Relaxed surfaces of PtCo3 (P2/c)

Miller indices refer to the conventional cell with roughly a = 8.3 Å, b = 5.2 Å, c = 4.5 Å, beta = 90.3°. A slab's termination, or an adsorbate's site, needn't be the most stable one. Unless it was free, the lattice is the bulk crystal's, which may come from another functional.

A (100) slab (24 Co and 8 Pt atoms, net moment 45.7 μB), relaxed in RPBE:
32
Lattice="4.5502 0 0 0 5.2568 0 0 0 28.876" pbc="T T F"
Pt 1.881 0.718 7.117
Pt 4.156 4.539 7.117
Co 4.161 1.959 7.261
Co 1.886 3.298 7.261
Co 0.358 0.666 9.245
Co 2.653 2.012 9.226
Co 0.378 3.245 9.226
Co 2.633 4.59 9.245
Co 1.889 0.683 11.188
Co 4.139 2.017 11.217
Co 1.864 3.239 11.217
Co 4.164 4.574 11.188
Pt 0.361 0.724 13.284
Co 2.642 1.985 13.332
Co 0.367 3.272 13.332
Pt 2.636 4.533 13.284
Co 4.183 1.985 15.544
Co 1.908 3.272 15.544
Pt 1.914 0.724 15.592
Pt 4.189 4.533 15.592
Co 0.386 0.683 17.688
Co 2.686 2.017 17.659
Co 0.411 3.239 17.659
Co 2.661 4.574 17.688
Co 1.917 0.666 19.631
Co 4.172 2.012 19.65
Co 1.897 3.245 19.65
Co 4.192 4.59 19.631
Co 2.664 1.959 21.615
Co 0.389 3.298 21.615
Pt 0.394 0.718 21.759
Pt 2.67 4.539 21.759

A (100) slab with O added as an adsorbate (48 Co, 1 O and 16 Pt atoms, net moment 91.4 μB), relaxed in RPBE with the first 32 atoms held:
65
Lattice="4.5502 5.2568 0 -4.5502 5.2568 0 0 0 28.876" pbc="T T F"
Pt -0.394 4.539 5.867
Pt -2.67 5.974 5.867
Pt 1.881 5.974 5.867
Pt -0.394 9.796 5.867
Co -0.389 1.959 6.011
Co -2.664 3.298 6.011
Co 1.886 3.298 6.011
Co -0.389 7.216 6.011
Co 0.358 0.666 7.995
Co 0.378 3.245 7.976
Co -1.917 4.59 7.995
Co 2.633 4.59 7.995
Co 0.358 5.923 7.995
Co -1.897 7.269 7.976
Co 2.653 7.269 7.976
Co 0.378 8.501 7.976
Co -0.386 4.574 9.938
Co -2.661 5.939 9.938
Co 1.889 5.939 9.938
Co -0.386 9.831 9.938
Co -0.411 2.017 9.967
Co -2.686 3.239 9.967
Co 1.864 3.239 9.967
Co -0.411 7.274 9.967
Pt 0.361 0.724 12.034
Pt -1.914 4.533 12.034
Pt 2.636 4.533 12.034
Pt 0.361 5.981 12.034
Co 0.367 3.272 12.082
Co -1.908 7.241 12.082
Co 2.642 7.241 12.082
Co 0.367 8.529 12.082
Co -0.367 1.985 14.296
Co -2.646 3.275 14.293
Co 1.905 3.273 14.294
Pt -0.364 4.535 14.346
Pt -2.638 5.982 14.345
Pt 1.91 5.985 14.342
Co -0.371 7.244 14.292
Pt -0.364 9.792 14.343
Co 0.383 0.681 16.444
Co 0.41 3.245 16.413
Co -1.891 4.584 16.442
Co 2.652 4.578 16.432
Co 0.386 5.944 16.446
Co -1.872 7.282 16.411
Co 2.685 7.277 16.407
Co 0.403 8.499 16.411
Co -0.366 2.024 18.402
Co -2.651 3.25 18.38
Co 1.9 3.272 18.391
Co -0.34 4.578 18.387
Co 1.931 5.921 18.394
Co -2.626 5.952 18.387
Co -0.403 7.287 18.402
Co -0.387 9.843 18.383
Co 2.662 7.211 20.349
Co 0.428 8.542 20.344
Pt 0.368 0.658 20.465
Co 0.312 3.272 20.474
Pt -1.88 4.536 20.481
Pt 0.37 6.003 20.48
Co -1.883 7.181 20.486
Pt 2.675 4.59 20.598
O 1.733 3.034 21.66
